Relaxed structures from a DFT study of the etch step (*Si)(*SiH)2SiH + HCl(g) → (*Si)(*SiH)2SiCl + H2(g) (HCl replacing H) on Si(110), with one H on each top Si atom

They can include metastable forms, forms that only their symmetry keeps from distorting, and reference structures, such as a clean host or a free molecule. Many lattices were held, and may come from another functional. Learned potentials proposed many of the starting structures, and made any amorphous part.

A slab (1 Cl, 25 H and 60 Si atoms), relaxed in r2SCAN+rVV10 with the first 24 atoms held:
86
Lattice="11.531 0 0 0 10.8715 0 0 0 25" pbc="T T F"
H 0 0.874 6
H 3.844 0.874 6
H 7.687 0.874 6
H 1.922 3.203 6
H 5.766 3.203 6
H 9.609 3.203 6
H 0 6.309 6
H 3.844 6.309 6
H 7.687 6.309 6
H 1.922 8.639 6
H 5.766 8.639 6
H 9.609 8.639 6
Si 0 0 7.214
Si 3.844 0 7.214
Si 7.687 0 7.214
Si 1.922 4.077 7.214
Si 5.766 4.077 7.214
Si 9.609 4.077 7.214
Si 0 5.436 7.214
Si 3.844 5.436 7.214
Si 7.687 5.436 7.214
Si 1.922 9.513 7.214
Si 5.766 9.513 7.214
Si 9.609 9.513 7.214
Si 0 1.359 9.127
Si 3.843 1.36 9.126
Si 7.688 1.36 9.126
Si 1.922 2.717 9.127
Si 5.766 2.716 9.125
Si 9.61 2.717 9.127
Si 0 6.795 9.127
Si 3.844 6.796 9.126
Si 7.688 6.796 9.125
Si 1.922 8.153 9.127
Si 5.766 8.154 9.126
Si 9.61 8.153 9.127
Si 0.001 0 11.044
Si 7.689 -0.001 11.043
Si 1.922 4.077 11.045
Si 5.766 4.079 11.039
Si 9.61 4.077 11.044
Si 0.001 5.436 11.045
Si 3.844 5.435 11.042
Si 7.689 5.436 11.042
Si 1.922 9.512 11.045
Si 5.766 9.514 11.044
Si 9.611 9.513 11.045
Si 3.844 10.87 11.043
Si 0.001 1.358 12.963
Si 3.842 1.357 12.962
Si 7.691 1.357 12.962
Si 1.922 2.717 12.963
Si 5.767 2.711 12.952
Si 9.611 2.718 12.963
Si 0.001 6.794 12.964
Si 3.845 6.796 12.958
Si 7.688 6.797 12.958
Si 1.922 8.153 12.963
Si 5.766 8.155 12.961
Si 9.611 8.154 12.963
Si 5.767 4.098 14.846
Si 1.923 4.085 14.872
Si 9.61 4.085 14.872
Si 0.001 5.426 14.874
Si 3.84 5.432 14.869
Si 7.693 5.434 14.869
Si 1.924 9.521 14.873
Si 5.767 9.518 14.872
Si 9.61 9.521 14.873
Si 0.001 10.862 14.873
Si 3.846 10.861 14.871
Si 7.688 10.861 14.871
H 0.001 0.864 16.085
H 3.849 0.866 16.081
H 7.684 0.866 16.082
H 1.929 3.214 16.087
H 5.771 3.21 16.058
H 9.603 3.214 16.086
H 0.001 6.299 16.087
H 3.849 6.304 16.081
H 7.685 6.307 16.08
H 1.925 8.648 16.086
H 5.766 8.644 16.083
H 9.609 8.648 16.086
H 5.753 4.219 17.706
Cl 5.727 4.994 18.73

A slab (1 Cl, 25 H and 60 Si atoms), relaxed in r2SCAN+rVV10 with the first 24 atoms held:
86
Lattice="11.531 0 0 0 10.8715 0 0 0 25" pbc="T T F"
H 0 0.874 6
H 3.844 0.874 6
H 7.687 0.874 6
H 1.922 3.203 6
H 5.766 3.203 6
H 9.609 3.203 6
H 0 6.309 6
H 3.844 6.309 6
H 7.687 6.309 6
H 1.922 8.639 6
H 5.766 8.639 6
H 9.609 8.639 6
Si 0 0 7.214
Si 3.844 0 7.214
Si 7.687 0 7.214
Si 1.922 4.077 7.214
Si 5.766 4.077 7.214
Si 9.609 4.077 7.214
Si 0 5.436 7.214
Si 3.844 5.436 7.214
Si 7.687 5.436 7.214
Si 1.922 9.513 7.214
Si 5.766 9.513 7.214
Si 9.609 9.513 7.214
Si 0 1.37 9.117
Si 3.848 1.36 9.13
Si 7.683 1.36 9.13
Si 1.928 2.713 9.12
Si 5.765 2.721 9.148
Si 9.603 2.713 9.12
Si 0 6.795 9.125
Si 3.849 6.792 9.124
Si 7.683 6.792 9.124
Si 1.925 8.154 9.124
Si 5.766 8.158 9.129
Si 9.606 8.154 9.124
Si 0 0.023 11.033
Si 1.93 4.057 11.042
Si 9.602 4.057 11.042
Si 0 5.399 11.018
Si 3.848 5.42 11.032
Si 7.683 5.419 11.032
Si 1.917 9.538 11.023
Si 5.766 9.532 11.039
Si 9.614 9.538 11.023
Si 3.848 0.021 11.064
Si 7.683 0.021 11.063
Si 5.766 4.055 11.105
Si 0 6.755 12.915
Si 3.831 6.83 12.896
Si 7.7 6.83 12.896
Si 1.891 8.137 12.894
Si 9.64 8.138 12.894
Si 5.766 8.167 12.942
Si 3.841 1.347 13.023
Si 7.69 1.347 13.023
Si 0 1.36 12.97
Si 1.926 2.715 12.977
Si 9.605 2.715 12.977
Si 5.766 2.73 13.096
Si 3.791 5.536 14.83
Si 7.741 5.537 14.83
Si 1.882 9.437 14.823
Si 9.65 9.437 14.823
Si 0 10.824 14.849
Si 1.931 4.11 14.866
Si 9.601 4.11 14.866
Si 5.766 4.307 14.922
Si 0.001 5.435 14.857
Si 5.766 9.481 14.888
Si 3.787 10.766 14.889
Si 7.744 10.767 14.889
H 5.772 1.409 15.301
H 5.755 1.578 16.026
H 3.758 6.428 16.027
H 7.774 6.428 16.027
H 1.851 8.55 16.025
H 9.68 8.551 16.026
H 3.644 0.697 16.137
H 7.888 0.699 16.137
H 0 0.794 16.084
H 1.967 3.262 16.095
H 9.564 3.263 16.095
H 0.001 6.331 16.052
H 5.766 8.563 16.067
Cl 5.766 3.722 16.948

A slab (1 Cl, 25 H and 60 Si atoms), relaxed in r2SCAN+rVV10 with the first 24 atoms held:
86
Lattice="11.531 0 0 0 10.8715 0 0 0 25" pbc="T T F"
H 0 0.874 6
H 3.844 0.874 6
H 7.687 0.874 6
H 1.922 3.203 6
H 5.766 3.203 6
H 9.609 3.203 6
H 0 6.309 6
H 3.844 6.309 6
H 7.687 6.309 6
H 1.922 8.639 6
H 5.766 8.639 6
H 9.609 8.639 6
Si 0 0 7.214
Si 3.844 0 7.214
Si 7.687 0 7.214
Si 1.922 4.077 7.214
Si 5.766 4.077 7.214
Si 9.609 4.077 7.214
Si 0 5.436 7.214
Si 3.844 5.436 7.214
Si 7.687 5.436 7.214
Si 1.922 9.513 7.214
Si 5.766 9.513 7.214
Si 9.609 9.513 7.214
Si 0 1.359 9.127
Si 3.843 1.36 9.125
Si 7.687 1.36 9.124
Si 1.921 2.718 9.127
Si 5.765 2.717 9.125
Si 9.609 2.718 9.127
Si 0 6.795 9.126
Si 3.844 6.796 9.126
Si 7.687 6.795 9.127
Si 1.921 8.152 9.126
Si 5.765 8.153 9.127
Si 9.609 8.152 9.127
Si 1.921 4.079 11.044
Si 5.765 4.078 11.042
Si 9.608 4.078 11.044
Si -0.001 5.435 11.043
Si 3.844 5.437 11.045
Si 7.686 5.437 11.045
Si 1.921 9.51 11.044
Si 5.765 9.512 11.046
Si 9.609 9.51 11.044
Si -0.001 10.869 11.044
Si 3.843 10.869 11.039
Si 7.687 10.869 11.038
Si -0.001 1.357 12.961
Si 3.84 1.357 12.954
Si 7.689 1.357 12.952
Si 1.92 2.717 12.959
Si 5.765 2.71 12.954
Si 9.609 2.716 12.959
Si -0.001 6.792 12.962
Si 3.847 6.797 12.964
Si 7.683 6.797 12.965
Si 1.921 8.151 12.964
Si 5.765 8.163 12.973
Si 9.609 8.151 12.964
Si 1.92 4.08 14.871
Si 5.765 4.086 14.856
Si 9.61 4.08 14.87
Si -0.001 5.423 14.871
Si 3.84 5.423 14.871
Si 7.69 5.424 14.871
Si 1.92 9.519 14.87
Si 5.765 9.537 14.885
Si 9.61 9.52 14.87
Si 0 10.862 14.871
Si 3.835 10.867 14.863
Si 7.694 10.867 14.862
H -0.001 0.864 16.083
H 3.811 0.884 16.064
H 7.721 0.887 16.06
H 1.924 3.208 16.085
H 5.765 3.209 16.075
H 9.605 3.209 16.084
H -0.001 6.295 16.084
H 3.85 6.29 16.088
H 7.68 6.29 16.088
H 1.926 8.651 16.086
H 5.765 8.667 16.099
H 9.603 8.652 16.085
H 5.782 1.791 17.468
Cl 5.795 1.019 18.494

A slab (1 Cl, 25 H and 60 Si atoms), relaxed in r2SCAN+rVV10 with the first 24 atoms held:
86
Lattice="11.531 0 0 0 10.8715 0 0 0 25" pbc="T T F"
H 0 0.874 6
H 3.844 0.874 6
H 7.687 0.874 6
H 1.922 3.203 6
H 5.766 3.203 6
H 9.609 3.203 6
H 0 6.309 6
H 3.844 6.309 6
H 7.687 6.309 6
H 1.922 8.639 6
H 5.766 8.639 6
H 9.609 8.639 6
Si 0 0 7.214
Si 3.844 0 7.214
Si 7.687 0 7.214
Si 1.922 4.077 7.214
Si 5.766 4.077 7.214
Si 9.609 4.077 7.214
Si 0 5.436 7.214
Si 3.844 5.436 7.214
Si 7.687 5.436 7.214
Si 1.922 9.513 7.214
Si 5.766 9.513 7.214
Si 9.609 9.513 7.214
Si -0.001 1.359 9.127
Si 3.843 1.359 9.126
Si 7.688 1.359 9.126
Si 1.921 2.718 9.128
Si 5.765 2.716 9.124
Si 9.609 2.717 9.126
Si 0 6.795 9.127
Si 3.843 6.796 9.126
Si 7.687 6.796 9.126
Si 1.921 8.153 9.127
Si 5.765 8.154 9.127
Si 9.61 8.153 9.127
Si -0.001 -0.001 11.045
Si 1.92 4.078 11.045
Si 5.765 4.08 11.037
Si 9.609 4.078 11.042
Si -0.001 5.438 11.045
Si 3.842 5.436 11.044
Si 7.687 5.436 11.042
Si 1.92 9.512 11.045
Si 5.765 9.512 11.045
Si 9.609 9.511 11.046
Si 3.842 10.87 11.043
Si 7.687 10.87 11.043
Si 5.765 2.713 12.947
Si 3.84 1.359 12.959
Si 7.69 1.36 12.959
Si 11.529 1.36 12.962
Si 1.92 2.719 12.963
Si 9.609 2.722 12.96
Si -0.001 6.794 12.966
Si 3.843 6.797 12.962
Si 7.686 6.791 12.963
Si 1.92 8.154 12.965
Si 5.766 8.153 12.964
Si 9.608 8.152 12.966
Si 5.761 4.094 14.842
Si 1.919 4.084 14.873
Si 9.612 4.08 14.875
Si 3.837 5.429 14.871
Si 7.692 5.426 14.878
Si 11.529 5.426 14.875
Si 1.92 9.524 14.872
Si 5.765 9.525 14.872
Si 9.607 9.523 14.873
Si 3.842 10.865 14.869
Si 7.686 10.868 14.87
Si 11.528 10.866 14.872
H 5.737 3.189 16.043
H 3.843 0.868 16.081
H 7.686 0.872 16.082
H 11.528 0.868 16.085
H 1.924 3.211 16.086
H 9.617 3.196 16.078
H 3.854 6.295 16.089
H 7.676 6.3 16.088
H 11.528 6.298 16.088
H 1.922 8.653 16.086
H 5.766 8.655 16.087
H 9.604 8.653 16.088
H 6.82 3.517 17.482
Cl 7.516 3.818 18.523
